Relaxed structures: P-3m1 TiSe2(0001) on P63/mmc PdTe(0001)

4 cells of TiSe2(0001) on 3 of PdTe(0001), with [2-1-10] along [1-100]; the film is strained by +1.8% and +1.8% in the plane and −0.9% along its normal. The learned potential PET-MAD placed the film on the substrate, for up to three pairs of terminations. DFT then relaxed up to 6 Å on each side of the interface, with the rest of the substrate held and the rest of the film rigid, and the same atoms of each slab alone.

The interface (15 Pd, 16 Se, 15 Te and 8 Ti atoms), relaxed in r2SCAN+rVV10:
54
Lattice="0 7.2228 0 -6.2551 -3.6114 0 0 0 38.4" pbc="T T F"
Pd -4.181 -0.02 6.918
Pd -2.096 3.591 6.918
Pd -0.011 7.202 6.918
Te -2.095 1.186 7.922
Te -4.181 4.798 7.922
Te -0.01 4.798 7.922
Pd -4.17 -0.003 9.623
Pd -2.085 3.608 9.623
Pd 0 7.219 9.623
Te -6.253 -1.204 10.99
Te -4.168 2.407 10.99
Te -2.083 6.019 10.99
Pd -4.17 0 12.418
Pd 0 0 12.418
Pd -2.085 3.611 12.418
Te -4.17 -2.408 13.845
Te -2.085 1.204 13.845
Te 0 4.815 13.845
Pd -4.163 -0.001 15.273
Pd -6.25 3.608 15.274
Pd -2.077 3.608 15.25
Te -6.235 -1.212 16.723
Te -4.161 2.399 16.721
Te -2.071 6.021 16.719
Pd -2.066 3.606 18.097
Pd -4.15 -0.007 18.168
Pd -6.237 3.602 18.167
Te -2.062 1.232 19.39
Te -4.127 4.788 19.389
Te -0.012 4.793 19.392
Se -5.239 -1.71 22.502
Se -2.104 0.078 22.507
Se -5.222 1.898 22.504
Se -2.103 3.699 22.485
Ti -3.157 -1.735 24.011
Ti -0.019 0.094 23.993
Ti -3.122 1.902 24.01
Ti -0.017 3.723 24.014
Se -4.185 0.093 25.482
Se -1.057 1.899 25.49
Se -4.186 3.704 25.49
Se -1.058 5.512 25.488
Se -5.225 -1.705 28.516
Se -2.097 0.101 28.516
Se -5.225 1.906 28.516
Se -2.097 3.712 28.516
Ti -3.144 -1.717 30.013
Ti -0.016 0.088 30.013
Ti -3.144 1.894 30.013
Ti -0.016 3.7 30.013
Se -4.184 0.099 31.505
Se -1.056 1.904 31.505
Se -4.184 3.71 31.505
Se -1.056 5.516 31.505

The strained slab of P-3m1 TiSe2(0001) alone (16 Se and 8 Ti atoms), relaxed in r2SCAN+rVV10:
24
Lattice="0 7.2228 0 -6.2551 -3.6114 0 0 0 22.4" pbc="T T F"
Se -3.651 0.087 6.624
Se -0.52 1.89 6.623
Se -3.645 3.699 6.623
Se -0.52 5.506 6.624
Ti -4.702 -1.703 8.121
Ti -1.565 0.099 8.121
Ti -4.711 1.893 8.12
Ti -1.592 3.705 8.12
Se -5.729 0.092 9.613
Se -2.605 1.899 9.612
Se -5.736 3.702 9.612
Se -2.606 5.506 9.613
Se -3.647 0.095 12.669
Se -0.52 1.9 12.669
Se -3.647 3.706 12.669
Se -0.52 5.512 12.669
Ti -4.694 -1.724 14.166
Ti -1.567 0.082 14.166
Ti -4.694 1.888 14.166
Ti -1.567 3.694 14.166
Se -5.734 0.092 15.658
Se -2.606 1.898 15.658
Se -5.734 3.704 15.658
Se -2.606 5.51 15.658

The interface (15 Pd, 16 Se, 15 Te and 8 Ti atoms), relaxed in r2SCAN+rVV10:
54
Lattice="0 7.2228 0 -6.2551 -3.6114 0 0 0 38.4" pbc="T T F"
Te -2.088 1.195 7.388
Te -4.173 4.807 7.388
Te -0.003 4.807 7.388
Pd -4.17 -0.01 8.655
Pd -2.085 3.601 8.655
Pd 0 7.212 8.655
Te -4.17 2.401 10.072
Te 0.001 2.401 10.072
Te -2.084 6.013 10.072
Pd -4.176 -0.005 11.53
Pd -2.091 3.606 11.53
Pd -0.006 7.218 11.53
Te -4.17 -2.408 12.955
Te -2.085 1.204 12.955
Te 0 4.815 12.955
Pd -4.17 0 14.382
Pd 0 0 14.382
Pd -2.085 3.611 14.382
Te -4.176 2.422 15.8
Te -0.02 2.393 15.837
Te -2.078 6.006 15.794
Pd -4.198 -0.028 17.166
Pd -0.017 -0.006 17.254
Pd -2.111 3.633 17.255
Te -2.152 1.226 18.638
Te -4.231 -2.432 18.718
Te -0.046 4.808 18.709
Pd -4.17 -0.004 19.836
Pd -0.22 -0.072 20.039
Pd -2.173 3.627 20.046
Se -0.444 1.874 22.051
Se -3.618 3.696 22.133
Se -0.447 5.583 22.126
Se -3.62 0.107 22.19
Ti -1.559 3.694 23.608
Ti -4.662 -1.683 23.67
Ti -1.475 0.116 23.654
Ti -4.655 1.904 23.683
Se -5.708 0.102 25.111
Se -2.546 1.933 25.116
Se -2.547 5.513 25.093
Se -5.691 3.724 25.15
Se -3.613 0.108 28.124
Se -0.485 1.914 28.124
Se -3.613 3.72 28.124
Se -0.485 5.526 28.124
Ti -4.66 -1.71 29.621
Ti -1.532 0.096 29.621
Ti -4.66 1.902 29.621
Ti -1.532 3.707 29.621
Se -5.7 0.106 31.113
Se -2.572 1.912 31.113
Se -5.7 3.718 31.113
Se -2.572 5.523 31.113
